Relaxed structures: P-3m1 SiTe2(01-11) on Fm-3m TiC(100)

3 cells of SiTe2(01-11) on 9 of TiC(100), with [1-101] along [011]; the film is strained by +2.8% and −4.3% in the plane and +1.4% along its normal. The learned potential PET-MAD placed the film on the substrate, for up to three pairs of terminations. DFT then relaxed up to 6 Å on each side of the interface, with the rest of the substrate held and the rest of the film rigid, and the same atoms of each slab alone.

The interface (54 C, 12 Si, 24 Te and 54 Ti atoms), relaxed in r2SCAN+rVV10:
144
Lattice="-9.1767 0 0 -3.0589 -9.1767 0 0 0 38.4" pbc="T T F"
C -9.178 -6.118 7.455
C -6.119 -6.118 7.455
C -3.06 -6.118 7.455
C -9.178 -3.059 7.455
C -6.119 -3.059 7.455
C -3.06 -3.059 7.455
C -6.119 0 7.455
C -3.06 0 7.455
C -0.001 0 7.455
Ti -10.708 -7.647 7.556
Ti -7.649 -7.647 7.556
Ti -4.59 -7.647 7.556
Ti -7.649 -4.588 7.556
Ti -4.59 -4.588 7.556
Ti -1.531 -4.588 7.556
Ti -7.649 -1.529 7.556
Ti -4.59 -1.529 7.556
Ti -1.531 -1.529 7.556
Ti -9.178 -9.175 9.645
Ti -6.119 -9.175 9.645
Ti -3.06 -9.175 9.645
C -10.708 -7.648 9.629
C -7.649 -7.648 9.629
C -4.59 -7.648 9.629
Ti -9.178 -6.116 9.645
Ti -6.119 -6.116 9.645
Ti -3.06 -6.116 9.645
C -7.649 -4.589 9.629
C -4.59 -4.589 9.629
C -1.531 -4.589 9.629
Ti -9.178 -3.057 9.645
Ti -6.119 -3.057 9.645
Ti -3.06 -3.057 9.645
C -7.649 -1.53 9.629
C -4.59 -1.53 9.629
C -1.531 -1.53 9.629
Ti -10.707 -7.645 11.79
Ti -7.648 -7.645 11.79
Ti -4.589 -7.645 11.79
C -9.177 -6.119 11.782
C -6.118 -6.119 11.782
C -3.059 -6.119 11.782
Ti -7.648 -4.586 11.79
Ti -4.589 -4.586 11.79
Ti -1.53 -4.586 11.79
C -9.177 -3.06 11.782
C -6.118 -3.06 11.782
C -3.059 -3.06 11.782
Ti -7.648 -1.527 11.79
Ti -4.589 -1.527 11.79
Ti -1.53 -1.527 11.79
C -6.118 -0.001 11.782
C -3.059 -0.001 11.782
C 0 -0.001 11.782
Ti -12.231 -9.175 13.94
C -7.646 -7.644 13.947
Ti -9.178 -6.119 13.937
Ti -6.123 -6.114 13.93
Ti -3.053 -6.118 13.939
C -1.531 -4.588 13.944
Ti -9.179 -3.056 13.939
Ti -6.121 -3.056 13.94
Ti -3.062 -3.055 13.934
Ti -6.122 -0.001 13.944
Ti -3.059 -0.001 13.935
C -10.709 -7.647 13.951
C -4.586 -7.646 13.969
C -7.644 -4.586 13.955
C -4.589 -4.582 13.97
C -7.646 -1.527 13.977
C -4.589 -1.529 13.954
C -1.529 -1.529 13.951
C -6.107 -9.171 16.119
Ti -10.701 -7.657 16.104
Ti -7.647 -7.646 16.059
Ti -4.577 -7.633 16.06
C -9.179 -6.114 16.102
C -6.104 -6.115 16.132
C -3.071 -6.114 16.124
Ti -10.7 -4.583 16.063
Ti -7.649 -4.561 16.086
Ti -4.58 -4.593 16.071
C -9.165 -3.053 16.122
C -3.068 -3.057 16.124
Ti -7.651 -1.539 16.09
Ti -4.594 -1.528 16.091
Ti -1.522 -1.52 16.074
C -6.123 -0.006 16.13
C -3.059 -9.174 16.162
C -6.124 -3.06 16.15
Ti -9.13 -9.13 18.221
C -10.713 -7.642 18.218
C -7.639 -7.642 18.205
Ti -6.177 -6.153 18.159
Ti -9.172 -6.112 18.154
Ti -2.994 -6.077 18.203
C -10.702 -4.583 18.203
Ti -9.26 -3.065 18.229
Ti -6.097 -3.058 18.246
Ti -3.018 -3.048 18.172
C -4.577 -1.524 18.221
Ti -3.054 0 18.166
Ti -0.02 -0.03 18.235
C -7.669 -4.623 18.302
C -1.531 -1.528 18.254
C -4.588 -4.574 18.413
C -4.608 -7.643 18.482
C -7.662 -1.525 18.48
Si -7.447 -4.363 20.139
Te -10.302 -7.561 20.331
Si -4.704 -7.257 20.292
Te -4.413 -1.283 20.346
Si -7.506 -1.806 20.373
Te -3.792 -4.796 20.598
Te -9.553 -3.477 21.162
Te -6.912 -6.512 21.419
Te -1.135 -0.013 21.771
Te -5.538 -2.954 23.448
Te -3.169 -5.714 23.704
Te -10.056 -8.667 23.877
Si -3.428 -8.234 24.244
Si -5.606 -5.328 24.479
Si -7.475 -1.837 24.535
Te -0.8 -2.199 24.586
Te -6.003 -8.205 24.685
Te -8.166 -5.445 24.752
Te -3.091 -8.192 27.044
Te -5.131 -5.133 27.044
Te -7.17 -2.074 27.044
Si -5.691 -7.674 27.295
Si -7.731 -4.615 27.295
Si -0.593 -1.556 27.295
Te -8.361 -7.579 27.425
Te -10.4 -4.52 27.425
Te -3.263 -1.461 27.425
Si -7.992 -8.055 29.891
Si -10.031 -4.996 29.891
Si -2.894 -1.937 29.891
Te -5.634 -7.198 30.069
Te -7.673 -4.139 30.069
Te -0.536 -1.08 30.069
Te -10.087 -7.248 30.995
Te -2.95 -4.189 30.995
Te -4.989 -1.13 30.995

The strained slab of P-3m1 SiTe2(01-11) alone (12 Si and 24 Te atoms), relaxed in r2SCAN+rVV10:
36
Lattice="-9.1767 0 0 -3.0589 -9.1767 0 0 0 24" pbc="T T F"
Te -10.226 -6.172 6.789
Te -3.088 -3.112 6.791
Te -5.127 -0.053 6.79
Te -5.522 -6.143 7.795
Te -7.561 -3.083 7.793
Te -0.423 -0.025 7.793
Si -10.287 -8.428 7.878
Si -3.151 -5.369 7.878
Si -5.19 -2.309 7.878
Te -9.889 -8.799 10.354
Te -2.753 -5.741 10.354
Te -4.791 -2.682 10.354
Si -3.391 -8.477 10.506
Si -5.431 -5.418 10.507
Si -7.47 -2.359 10.506
Te -5.978 -8.014 10.809
Te -8.018 -4.954 10.809
Te -0.881 -1.896 10.809
Te -3.071 -8.162 13.246
Te -5.11 -5.103 13.246
Te -7.149 -2.044 13.246
Si -5.671 -7.644 13.497
Si -7.71 -4.585 13.497
Si -0.573 -1.526 13.497
Te -8.341 -7.549 13.628
Te -10.38 -4.49 13.628
Te -3.242 -1.431 13.628
Si -7.971 -8.025 16.094
Si -10.011 -4.966 16.094
Si -2.873 -1.907 16.094
Te -5.614 -7.168 16.271
Te -7.653 -4.109 16.271
Te -0.515 -1.05 16.271
Te -10.066 -7.218 17.198
Te -2.929 -4.159 17.198
Te -4.968 -1.1 17.198
